Relaxed structures: amorphous SiO2/HfO2 with an oxide layer of 50% Al and 50% Mo

Each slab has the added oxide between SiO2 below and HfO2 above. Learned potentials melted, quenched and relaxed it. DFT then relaxed only its middle, for up to 12 steps.

A slab (Al4Hf24Mo4O114Si24), relaxed in r2SCAN:
170
Lattice="10.5 0 0 0 10.5 0 0 0 30" pbc="T T F"
O 2.688 8.373 5.421
O 8.114 7.74 5.519
O 5.634 8.903 5.461
O 0.233 7.231 5.743
O 8.917 5.226 5.754
O 9.83 2.774 5.966
O 2.514 5.866 6.091
Si 4.132 8.754 6.123
O 1.936 1.716 6.242
O 7.098 3.295 6.17
Si 9.237 6.753 6.181
Si 1.753 7.309 6.269
Si 7.04 8.724 6.265
O 4.581 2.198 6.431
O 4.945 4.82 6.412
Si 8.638 3.799 6.467
O 7.721 10.191 6.484
O 3.812 10.216 6.731
O 10.269 0.332 6.838
Si 0.407 1.832 6.793
Si 5.612 3.394 6.835
Si 3.354 1.25 6.943
Si 3.883 5.871 6.986
O 4.424 7.41 7.011
Si 8.854 0.055 7.597
O 9.16 6.843 7.804
O 6.888 8.104 7.787
O 1.863 7.658 7.888
O 8.757 3.938 8.094
O 0.353 2.418 8.331
O 8.46 1.379 8.447
O 5.71 3.415 8.439
O 3.043 1.366 8.511
O 3.432 5.638 8.541
O 9.001 9.326 8.642
Si 8.254 7.881 8.659
Si 9.342 2.672 8.925
Si 2.546 6.866 9.166
Si 3.152 0.956 10.043
Si 5.283 3.264 10.06
O 1.291 6.5 10.092
O 8.305 7.537 10.245
O 3.642 7.572 10.181
O 3.869 10.052 10.41
O 4.286 2.047 10.455
O 9.301 2.846 10.502
O 1.606 0.682 10.559
O 6.684 2.936 10.805
O 4.555 4.545 10.845
O 10.381 9.283 10.791
Si 3.64 8.746 11.308
Si 9.291 8.217 11.374
Si 8.077 2.644 11.547
Si 1.323 6.899 11.664
Si 0.981 10.144 11.715
O 1.986 8.539 11.818
O 10.257 7.035 12.039
O 8.176 1.166 12.183
Si 3.591 4.646 12.169
O 2.448 5.865 12.249
O 2.852 3.191 12.303
O 8.367 8.997 12.467
O 8.345 3.856 12.619
O 4.478 8.828 12.666
O 2.275 0.351 12.805
O 10.419 10.461 12.941
Si 8.784 10.453 13.116
O 0.551 2.428 13.537
O 4.498 4.804 13.516
Mo 2.209 1.983 13.61
O 4.494 1.093 13.895
O 6.854 2.506 14.15
Al 4.267 9.811 14.131
O 0.658 7.487 14.436
Mo 8.563 4 14.453
O 8.3 0.17 14.631
O 10.138 4.733 14.645
O 2.4 3.936 14.763
O 2.761 9.303 14.878
Si 3.898 4.471 14.997
Mo 5.754 1.73 15.19
O 7.448 5.041 15.167
O 2.201 1.614 15.359
Mo 1.207 8.659 15.516
O 5.406 10.073 15.529
O 9.104 2.631 15.616
O 4.734 3.15 15.658
Hf 0.712 3.187 15.836
O 10.414 9.849 15.878
O 4.052 5.655 16.009
Hf 9.037 0.7 16.515
O 6.828 1.501 16.632
O 4.24 8.318 17.004
Si 5.46 9.344 17.047
O 0.937 4.518 17.12
O 1.498 7.887 17.059
O 0.253 1.701 17.227
Al 4.13 6.657 17.361
O 6.8 8.563 17.449
O 8.261 0.201 18.323
O 5.25 10.45 18.257
O 5.465 6.265 18.504
O 2.912 6.366 18.637
O 5.415 3.071 18.659
O 0.164 9.911 18.73
O 2.432 2.934 18.794
O 7.911 6.327 18.796
O 2.625 10.025 18.783
O 8.016 3.033 18.942
O 0.336 6.531 18.945
Hf 1.333 1.152 18.97
Hf 6.652 1.416 18.958
Hf 1.401 4.808 18.992
Al 6.744 7.733 18.996
Hf 1.328 8.302 19.139
Hf 6.71 4.636 19.174
O 5.234 8.241 20.02
O 10.283 4.377 20.106
Hf 4.091 10.003 20.14
Hf 9.184 10.044 20.141
O 10.279 1.509 20.18
Hf 3.97 2.958 20.194
Hf 9.309 6.437 20.225
Hf 4.132 6.462 20.281
O 5.158 1.233 20.41
Al 9.166 2.963 20.411
O 7.851 8.334 20.378
O 5.211 4.728 20.556
O 10.36 8.298 20.575
O 7.81 1.147 20.69
O 2.638 1.226 20.677
O 2.678 4.778 20.669
O 2.722 8.172 20.661
O 7.911 4.756 20.779
O 3.787 2.991 22.316
O 9.038 2.983 22.319
O 3.793 6.483 22.316
O 9.042 6.486 22.316
O 3.792 9.981 22.319
O 9.041 9.983 22.318
O 1.262 2.984 22.514
O 6.512 2.984 22.513
O 1.268 6.486 22.508
O 6.517 6.485 22.515
O 1.265 9.985 22.514
O 6.515 9.983 22.51
Hf 2.378 1.235 22.803
Hf 7.63 1.234 22.802
Hf 2.381 4.735 22.8
Hf 7.629 4.734 22.802
Hf 2.385 8.235 22.802
Hf 7.634 8.235 22.803
Hf 5.042 2.985 23.9
Hf 10.292 2.983 23.902
Hf 5.046 6.484 23.902
Hf 10.299 6.484 23.898
Hf 5.049 9.982 23.9
Hf 10.296 9.982 23.902
O 0.942 1.233 24.329
O 3.752 1.24 24.271
O 6.192 1.233 24.325
O 9.001 1.235 24.275
O 0.943 4.735 24.323
O 3.749 4.737 24.277
O 6.191 4.733 24.326
O 9.002 4.737 24.273
O 0.949 8.233 24.325
O 3.757 8.233 24.276
O 6.198 8.236 24.328
O 9.008 8.236 24.276

A slab (Al4Hf24Mo4O114Si24), relaxed in r2SCAN:
170
Lattice="10.5 0 0 0 10.5 0 0 0 30" pbc="T T F"
O 8.064 9.692 5.327
O 6.904 7.275 5.569
O 8.141 2.042 5.769
O 1.685 6.778 5.839
O 9.667 7.594 5.843
O 1.143 9.414 5.832
O 4.306 6.373 5.965
Si 8.178 8.204 6.033
O 1.596 1.596 6.146
O 2.412 4.269 6.207
Si 8.206 0.493 6.322
Si 0.683 7.931 6.367
O 10.346 3.455 6.521
Si 2.838 5.842 6.492
Si 5.647 7.048 6.621
Si 0.858 0.258 6.714
O 9.749 0.4 6.837
Si 1.409 3.101 6.779
Si 8.802 3.103 6.845
O 8.108 4.556 7.02
O 6.993 0.261 7.417
O 5.395 8.51 7.35
O 7.948 8.412 7.653
O 6.148 6.028 7.769
O 0.767 7.976 7.997
O 2.857 6.079 8.086
Si 6.639 9.309 8.086
O 8.52 2.298 8.242
O 1.36 10.481 8.237
Si 7.375 5.182 8.338
O 1.627 2.932 8.366
Si 0.899 9.18 9.088
O 6.852 3.969 9.271
O 8.383 6.067 9.259
Si 3.446 5.756 9.583
O 6.419 9.502 9.633
Si 8 2.885 9.656
O 3.567 4.13 9.651
O 9.956 9.571 9.747
Si 2.308 3.127 9.837
O 9.432 3.57 9.959
O 4.852 6.499 9.979
O 1.891 8.822 10.301
O 2.791 1.821 10.671
O 2.462 6.147 10.815
O 1.258 3.797 10.902
Si 8.469 6.255 10.863
O 7.528 2.233 11.026
O 8.873 7.732 11.227
Si 9.421 9.224 11.233
Si 6.555 9.629 11.225
Si 10.226 3.978 11.252
Si 5.57 6.705 11.435
O 6.994 5.901 11.48
O 9.661 5.431 11.601
O 8.086 10.034 11.648
O 5.598 0.252 11.794
O 6.002 8.219 11.796
Si 1.753 9.065 11.913
Si 2.824 1.376 12.246
O 0.183 9.408 12.236
O 2.705 10.28 12.312
Si 2.821 6.322 12.411
O 9.709 2.967 12.51
O 4.469 6.247 12.529
Al 7.746 2.697 12.687
O 2.277 7.81 12.751
O 1.521 1.926 13.037
O 4.144 1.81 13.065
Si 5.446 0.841 13.309
O 2.16 5.28 13.397
O 7.6 4.251 13.541
O 6.795 1.656 13.676
Si 0.211 2.441 13.767
O 9.413 6.388 14.161
O 5.178 10.138 14.346
O 9.745 1.286 14.399
Mo 7.948 5.694 14.592
O 6.718 7.025 14.592
O 0.469 3.584 14.826
Al 1.936 4.535 14.93
O 3.314 3.347 15.15
Hf 5.42 8.428 15.321
O 3.858 7.375 15.613
Mo 8.792 1.135 16.015
O 7.852 10.236 15.969
O 8.154 5.123 16.256
O 7.853 2.566 16.443
O 2.187 5.191 16.526
Mo 3.656 3.119 16.874
Al 3.548 6.225 16.87
O 4.798 4.874 17.049
O 4.936 1.939 17.05
O 5.757 8.704 17.168
O 0.058 8.765 17.348
O 9.943 1.06 17.35
O 2.228 2.263 17.432
Al 7.955 3.998 17.626
O 9.484 3.681 18.559
O 3.831 6.729 18.554
O 6.72 3.176 18.765
O 7.603 5.324 18.818
O 4.116 0.045 18.912
O 4.094 3.448 18.948
O 6.701 0.137 19.017
Hf 0.379 1.947 19.037
O 1.344 7.056 18.956
Mo 0.311 8.722 19.001
O 1.314 10.431 19.006
Hf 5.381 5.245 19.071
Hf 5.487 8.972 19.088
Hf 5.301 1.696 19.237
O 1.342 3.708 19.238
O 6.117 7.091 19.419
O 9.496 7.211 19.448
Hf 0.088 5.37 19.459
O 9.437 9.652 19.747
O 9.224 1.806 20.266
Hf 7.993 3.558 20.421
Hf 2.851 7.007 20.433
Hf 7.804 6.775 20.455
Hf 2.78 10.461 20.476
Hf 7.963 0.161 20.562
Hf 2.846 3.533 20.576
O 3.994 8.69 20.572
O 3.99 5.28 20.67
O 3.951 1.741 20.782
O 1.434 1.734 20.869
O 9.249 5.106 20.884
O 1.454 8.722 20.911
O 6.992 8.805 20.91
O 6.682 1.838 20.97
O 6.6 5.071 21.015
O 1.44 5.394 20.993
O 7.852 0.001 22.627
O 2.603 3.502 22.62
O 7.858 3.498 22.628
O 2.607 6.997 22.62
O 7.858 6.992 22.625
O 2.603 10.495 22.619
O 5.327 0.001 22.822
O 0.079 3.502 22.824
O 5.328 3.498 22.813
O 0.079 7.001 22.817
O 5.331 6.998 22.821
O 0.073 10.498 22.811
Hf 1.188 1.748 23.1
Hf 6.443 1.75 23.111
Hf 6.445 5.247 23.108
Hf 1.194 5.252 23.105
Hf 6.441 8.749 23.108
Hf 1.192 8.752 23.101
Hf 3.855 3.497 24.204
Hf 9.107 3.499 24.215
Hf 3.855 6.997 24.207
Hf 9.108 6.998 24.209
Hf 3.852 10.498 24.206
Hf 9.106 10.497 24.208
O 2.556 1.748 24.572
O 10.251 1.744 24.628
O 4.997 1.752 24.632
O 7.809 1.752 24.587
O 4.999 5.244 24.627
O 7.809 5.248 24.586
O 2.557 5.253 24.582
O 10.253 5.253 24.633
O 5.001 8.747 24.632
O 7.812 8.748 24.578
O 2.56 8.75 24.576
O 10.254 8.751 24.629

A slab (Al4Hf24Mo4O114Si24), relaxed in r2SCAN:
170
Lattice="10.5 0 0 0 10.5 0 0 0 30" pbc="T T F"
O 3.106 8.949 5.407
O 0.48 10.253 5.436
O 5.95 8.423 5.558
O 4.925 0.256 5.888
O 8.492 9.428 5.995
O 8.967 1.576 6.136
Si 4.584 9.181 6.085
Si 1.683 9.349 6.13
O 7.892 6.78 6.233
Si 9.61 0.079 6.314
Si 7.364 8.308 6.402
O 0.907 7.991 6.524
O 6.48 2.259 6.651
O 8.209 4.13 6.827
O 10.202 5.732 6.946
Si 5.309 1.259 7.092
Si 8.014 2.541 7.059
Si 8.597 5.654 7.177
O 2.145 10.183 7.442
O 3.987 2.076 7.46
Si 0.682 6.831 7.602
O 4.511 8.769 7.679
O 10.131 0.107 7.872
O 2.105 6.207 7.973
O 7.072 8.589 7.986
Si 1.116 0.447 8.435
O 5.833 0.377 8.354
O 1.533 2.036 8.42
O 8.243 2.182 8.63
Si 5.747 9.278 8.624
Si 3.064 2.583 8.658
O 3.358 4.165 8.726
O 8.265 6.064 8.727
O 0.012 7.313 9.007
Si 2.675 5.5 9.293
Si 9.081 7.071 9.723
O 1.042 10.339 9.925
O 3.8 6.393 10.042
O 3.526 1.995 10.125
O 5.547 8.581 10.07
Si 8.641 2.184 10.194
O 8.714 8.558 10.219
O 1.437 4.994 10.257
O 3.077 8.841 10.379
O 8.478 0.601 10.49
O 10.062 2.997 10.515
Si 4.26 7.801 10.728
O 9.017 6.14 11.013
Si 1.931 9.687 11.097
O 7.554 2.862 11.193
Si 0.681 3.958 11.276
Si 8.593 9.738 11.314
Si 3.019 1.914 11.668
O 1.846 3.007 11.915
O 2.496 0.426 11.957
O 1.274 8.715 12.204
O 4.525 7.524 12.302
O 7.347 9.187 12.28
O 0.035 4.862 12.495
Si 9.104 5.679 12.527
O 9.648 10.014 12.471
O 4.226 2.058 12.743
Si 7.864 3.001 12.793
O 8.023 4.603 13.015
O 9.06 2.043 13.252
O 8.698 7.036 13.385
Si 7.833 8.389 13.594
O 6.554 2.651 13.673
Si 1.426 9.143 13.782
Al 9.705 0.543 13.924
Si 5.221 1.824 13.982
O 2.992 8.972 14.119
O 0.824 0.012 14.327
Hf 4.378 7.638 14.267
O 6.417 8.218 14.461
O 5.547 0.378 14.575
O 4.733 5.616 14.611
O 0.706 7.866 14.588
O 8.632 9.351 14.728
O 1.185 5.118 15.07
O 4.592 2.684 15.264
O 8.72 3.904 15.517
Al 6.013 9.604 15.63
O 9.374 1.179 15.741
Mo 4.964 4.367 15.861
Mo 1.108 6.586 15.863
O 2.834 7.103 16.07
O 9.21 7.104 16.088
O 4.695 8.631 16.212
Mo 9.274 2.742 16.586
Mo 8.993 8.719 16.595
O 6.472 4.583 16.678
O 7.257 9.709 16.875
O 3.717 4.636 17.035
O 0.09 9.337 17.012
O 0.31 3.394 17.203
O 0.704 6.281 17.602
Al 3.699 8.021 17.562
O 8.319 2.876 18.191
O 8.558 8.25 18.379
O 2.62 9.188 18.577
O 1.75 1.202 18.715
O 3.126 6.698 18.667
O 5.435 3.329 18.771
O 8.87 5.605 18.831
O 5.215 8.561 18.763
O 9.052 0.327 18.856
O 5.397 0.471 18.938
Hf 0.215 4.681 18.862
O 5.636 5.876 18.885
Hf 0.576 10.154 18.934
Hf 7.13 4.512 19.045
Hf 7.124 9.797 19.031
O 2.04 4.026 19.18
Hf 3.911 4.681 19.173
Al 4.028 9.854 19.556
O 0.348 8.428 20.029
O 10.425 3.153 20.194
Hf 9.001 7.135 20.204
Hf 8.915 1.823 20.282
Hf 5.442 1.988 20.306
Hf 1.937 2.253 20.34
Hf 2.168 7.423 20.299
Hf 5.499 7.244 20.353
O 7.29 3.12 20.515
O 7.259 8.382 20.468
O 3.799 3.165 20.633
O 0.336 5.959 20.593
O 7.227 0.576 20.722
O 3.649 0.657 20.736
O 0.279 0.656 20.771
O 3.783 5.891 20.846
O 7.293 5.863 20.767
O 3.797 8.504 20.803
O 2.004 1.774 22.413
O 5.505 1.773 22.416
O 9.005 1.774 22.416
O 2.006 7.026 22.422
O 5.505 7.021 22.419
O 9.009 7.026 22.419
O 2.009 4.498 22.611
O 5.507 4.495 22.613
O 9.008 4.498 22.616
O 2.008 9.746 22.614
O 5.509 9.745 22.611
O 9.007 9.746 22.613
Hf 0.257 0.361 22.897
Hf 3.759 0.359 22.896
Hf 7.259 0.361 22.899
Hf 0.258 5.613 22.904
Hf 3.759 5.612 22.901
Hf 7.258 5.61 22.901
Hf 2.008 3.023 23.999
Hf 5.507 3.023 24.002
Hf 9.008 3.023 24.002
Hf 2.007 8.275 24.007
Hf 5.507 8.274 24.003
Hf 9.007 8.274 24.003
O 0.257 1.728 24.369
O 3.757 1.727 24.367
O 7.258 1.727 24.373
O 0.26 4.168 24.426
O 3.757 4.169 24.427
O 7.256 4.168 24.428
O 0.257 6.979 24.378
O 3.759 6.978 24.375
O 7.258 6.978 24.372
O 0.257 9.422 24.426
O 3.759 9.42 24.427
O 7.256 9.419 24.427

A slab (Al4Hf24Mo4O114Si24), relaxed in r2SCAN:
170
Lattice="10.5 0 0 0 10.5 0 0 0 30" pbc="T T F"
O 5.563 3.87 5.37
O 8.309 4.967 5.384
O 2.836 3.386 5.604
O 0.028 6.51 5.644
O 0.514 9.245 5.76
O 0.252 3.848 5.868
O 1.137 1.319 6.062
Si 7.028 4.199 6.072
Si 9.777 5.136 6.106
Si 4.324 3.213 6.246
O 6.629 0.207 6.265
O 9.182 0.542 6.284
O 7.637 2.713 6.28
Si 1.472 2.885 6.341
O 4.456 1.588 6.375
O 4.326 9.26 6.424
Si 0.607 7.782 6.474
Si 0.201 0.11 6.595
Si 5.103 0.162 6.816
Si 7.81 1.194 6.78
O 2.194 7.564 6.792
O 6.644 5.121 7.367
Si 3.623 8.075 7.363
O 4.559 6.758 7.576
O 4.365 4.037 7.669
O 9.522 5.233 7.693
O 10.154 7.907 7.797
O 1.792 2.909 7.932
Si 5.218 5.362 8.135
O 0.399 10.289 8.216
O 5.194 0.178 8.424
O 7.838 1.337 8.382
O 3.38 8.829 8.788
Si 10.381 8.952 9.029
Si 9.227 4.707 9.222
Si 1.637 3.674 9.349
O 2.542 5.029 9.32
O 6.161 8.537 9.305
Si 4.774 9.505 9.433
O 8.05 3.603 9.5
O 0.098 3.986 9.61
O 5.17 5.469 9.732
O 8.853 9.037 9.706
Si 7.901 2.002 9.871
O 0.936 8.489 10.128
O 9.028 5.993 10.239
Si 7.439 8.563 10.259
Si 3.672 5.537 10.377
O 6.64 1.346 10.672
O 2.093 2.869 10.653
O 3.238 7.054 10.651
O 9.187 1.526 10.774
O 4.742 10.076 10.921
Si 1.775 7.524 11.13
O 2.228 0.409 11.32
O 4.348 2.144 11.487
O 0.83 6.308 11.544
Si 5.381 0.937 11.637
O 3.667 4.684 11.722
O 7.084 8.309 11.727
Si 3.158 3.14 11.847
Si 9.724 6.018 11.77
O 9.616 4.537 12.342
Si 9.407 1.169 12.351
O 7.072 3.521 12.372
O 2.225 8.424 12.402
O 10.397 10.347 12.5
Mo 1.704 10.146 12.704
O 9.101 7.085 12.755
O 8.081 0.714 13.072
O 5.473 0.592 13.216
O 10.163 2.262 13.244
O 2.526 3.035 13.321
Al 7.487 7.496 13.296
O 6.496 6.023 13.438
Si 9.733 3.755 13.761
Mo 6.545 4.245 13.844
O 5.014 3.27 13.925
O 2.641 0.359 14.007
O 1.001 8.317 14.53
O 7.161 8.741 14.457
Hf 7.018 0.128 14.576
O 8.321 3.733 14.568
Al 2.114 4.262 14.597
O 0.405 4.353 14.653
O 2.561 6.002 14.846
Hf 3.905 1.776 14.917
Mo 1.804 7.4 15.694
O 5.593 1.031 15.794
O 2.987 3.36 15.789
O 6.203 4.386 15.762
O 8.431 6.139 16.09
O 0.327 10.23 16.159
O 8.185 0.89 16.263
O 3.017 8.48 16.456
O 3.012 0.962 16.616
O 0.522 6.816 16.843
Mo 9.927 0.833 17.07
O 0.431 2.273 17.162
Hf 7.349 4.781 17.22
Si 9.382 6.733 17.229
Al 3.264 9.956 17.516
Hf 6.346 1.182 17.748
O 8.931 8.177 17.706
Hf 2.713 2.827 17.799
O 7.353 2.981 18.146
O 4.695 2.816 18.178
O 4.761 10.398 18.288
O 2.341 4.652 18.384
O 9.174 5.514 18.358
O 7.234 10.062 18.53
O 9.861 0.197 18.736
O 6.132 5.369 18.697
O 2.119 9.607 18.821
Hf 8.795 9.034 19.525
O 2.231 2.127 19.61
Hf 5.907 3.448 19.742
Al 1.373 8.307 19.848
O 6.106 1.533 19.906
O 10.314 7.501 19.86
O 5.323 8.039 19.884
O 2.529 7.061 19.976
Hf 5.774 9.982 20.147
Hf 2.416 5.2 20.247
O 7.863 7.197 20.325
Hf 9.318 5.755 20.416
Hf 2.24 0.426 20.489
Hf 6.051 6.42 20.475
O 4.381 4.609 20.756
O 7.51 4.583 20.828
O 0.542 4.747 20.87
O 0.732 9.641 20.907
O 7.591 9.692 20.976
O 3.93 10.067 20.962
O 2.33 0.591 22.564
O 5.835 0.588 22.563
O 9.333 0.592 22.564
O 2.339 5.841 22.577
O 5.838 5.84 22.577
O 9.34 5.845 22.583
O 2.334 3.314 22.769
O 5.837 3.313 22.766
O 9.336 3.317 22.772
O 2.338 8.561 22.761
O 5.836 8.559 22.762
O 9.337 8.564 22.77
Hf 0.588 9.679 23.046
Hf 4.087 9.677 23.044
Hf 7.585 9.677 23.048
Hf 0.587 4.432 23.065
Hf 4.086 4.429 23.058
Hf 7.586 4.431 23.063
Hf 2.333 1.839 24.152
Hf 5.834 1.839 24.151
Hf 9.333 1.839 24.153
Hf 2.34 7.095 24.159
Hf 5.837 7.093 24.16
Hf 9.339 7.096 24.166
O 0.582 0.544 24.521
O 4.085 0.546 24.515
O 7.583 0.544 24.52
O 0.594 5.798 24.541
O 4.09 5.798 24.532
O 7.587 5.798 24.538
O 0.584 2.986 24.586
O 4.084 2.987 24.581
O 7.583 2.986 24.585
O 0.591 8.242 24.579
O 4.088 8.243 24.58
O 7.585 8.241 24.581

A slab (Al4Hf24Mo4O114Si24), relaxed in r2SCAN:
170
Lattice="10.5 0 0 0 10.5 0 0 0 30" pbc="T T F"
O 8.124 0.929 5.389
O 7.974 6.078 5.533
O 9.106 3.44 5.59
O 7.489 8.835 5.606
O 5.513 0.102 5.703
O 0.269 1.223 5.661
Si 9.298 1.867 6.027
Si 7.098 10.354 6.051
O 2.879 0.58 6.202
O 4.642 2.486 6.294
Si 8.251 4.642 6.312
O 5.643 7.14 6.327
Si 7.268 7.373 6.287
O 6.774 4.021 6.512
O 4.247 4.987 6.549
O 1.047 9.253 6.466
Si 1.318 0.357 6.582
Si 4.408 0.924 6.586
O 2.831 7.26 6.646
Si 5.257 3.793 6.981
Si 4.265 6.544 6.969
Si 1.547 7.996 7.372
O 9.171 1.807 7.648
O 7.22 0.104 7.663
O 9.016 5.047 7.701
O 0.276 7.023 7.655
O 8.074 7.434 7.72
O 1.049 0.831 8.119
O 4.71 0.629 8.176
Si 9.333 6.546 8.275
O 5.75 8.758 8.479
O 5.366 3.629 8.593
O 4.401 6.579 8.591
Si 6.03 10.327 8.717
Si 10.263 1.562 8.8
O 2.059 8.61 8.78
O 0.183 3.061 9.248
O 2.837 3.448 9.153
Si 5.137 7.682 9.493
Si 4.319 3.541 9.798
O 9.382 6.627 9.896
O 9.748 0.658 10.046
Si 1.491 3.5 10.057
O 6.407 0.094 10.259
Si 2.547 8.768 10.298
O 6.269 7.046 10.427
O 4.132 8.521 10.435
O 1.364 4.999 10.604
O 4.541 2.253 10.758
O 4.442 4.838 10.768
O 2.244 10.261 10.819
O 1.631 2.412 11.241
O 1.914 7.58 11.163
O 9.743 8.788 11.322
Si 9.436 7.188 11.432
Si 9.654 10.4 11.492
Si 1.576 6.122 11.748
Si 1.85 0.94 11.862
Si 6.638 10.402 11.864
Si 6.484 7.274 12.018
O 8.208 0.218 12.16
O 8.05 6.92 12.241
O 0.069 6.395 12.313
O 6.271 8.875 12.333
O 0.392 0.449 12.428
Si 4.506 2.027 12.367
Si 4.341 5.062 12.371
O 5.747 1.011 12.674
O 2.819 5.602 12.687
O 3.142 1.224 12.833
O 5.457 6.214 12.768
O 4.584 3.552 13.025
O 2.189 7.438 15.037
O 10.091 3.285 15.052
O 6.741 8.052 15.082
O 8.118 1.665 16.366
Mo 9.325 2.981 16.52
Mo 2.038 7.601 16.699
Mo 6.49 7.891 16.726
O 5.084 6.834 16.854
O 10.386 10.449 17.012
O 8.474 4.445 17.076
O 0.27 7.66 17.084
O 2.947 9.08 17.201
O 8.048 9.154 17.256
O 5.476 1.463 17.403
O 2.687 6.129 17.517
O 7.634 6.725 17.703
O 5.624 9.333 17.692
Hf 7.322 0.421 17.812
O 10.494 2.487 17.809
O 5.546 4.563 17.853
Hf 3.971 0.186 18.119
O 2.086 0.888 18.136
Al 7.28 4.958 18.302
Al 4.293 5.833 18.256
Mo 0.305 0.654 18.503
Al 5.453 2.885 18.499
Hf 9.325 7.978 18.486
O 7.106 3.108 19.147
O 8.874 0.704 19.152
O 4.123 2.099 19.434
O 0.26 9.345 19.377
O 4.67 7.072 19.514
O 6.468 0.202 19.614
O 3.763 4.758 19.673
O 9.861 6.578 19.681
O 4.038 9.956 19.936
O 0.735 4.24 19.999
O 7.457 5.435 19.999
O 7.785 8.406 20.058
Hf 5.735 8.704 20.168
O 0.86 1.529 20.3
Hf 2.409 3.304 20.287
O 1.949 7.23 20.995
Hf 7.484 3.661 21.119
Hf 7.72 0.552 21.181
Hf 0.529 5.751 21.208
Hf 4.281 5.954 21.3
Hf 0.827 8.817 21.293
Hf 4.385 1.004 21.361
Hf 8.008 6.798 21.438
O 6.241 2.026 21.475
O 8.941 2.216 21.526
O 5.933 7.333 21.646
Al 0.006 1.357 21.797
O 2.912 2.198 21.788
O 9.614 10.255 21.83
O 5.802 4.677 21.854
O 2.478 4.814 21.85
O 9.137 4.917 21.865
O 9.781 7.571 21.927
O 2.29 9.957 21.929
O 5.943 9.978 21.873
O 0.662 0.8 23.495
O 4.162 0.807 23.491
O 7.662 0.807 23.493
O 0.665 6.049 23.498
O 4.162 6.058 23.496
O 7.661 6.059 23.498
O 0.664 3.524 23.689
O 4.163 3.532 23.692
O 7.666 3.533 23.686
O 0.662 8.774 23.68
O 4.163 8.78 23.693
O 7.662 8.78 23.692
Hf 2.412 4.645 23.981
Hf 5.914 4.649 23.977
Hf 9.416 4.647 23.98
Hf 2.411 9.894 23.973
Hf 5.912 9.897 23.979
Hf 9.413 9.896 23.974
Hf 0.662 2.056 25.08
Hf 4.161 2.059 25.077
Hf 7.663 2.063 25.076
Hf 0.662 7.311 25.078
Hf 4.162 7.309 25.082
Hf 7.662 7.312 25.083
O 2.411 0.764 25.445
O 5.909 0.769 25.448
O 9.411 0.766 25.447
O 2.41 3.206 25.509
O 5.915 3.209 25.501
O 9.413 3.208 25.506
O 2.415 6.016 25.452
O 5.91 6.018 25.451
O 9.413 6.018 25.451
O 2.407 8.459 25.504
O 5.913 8.46 25.51
O 9.416 8.461 25.503
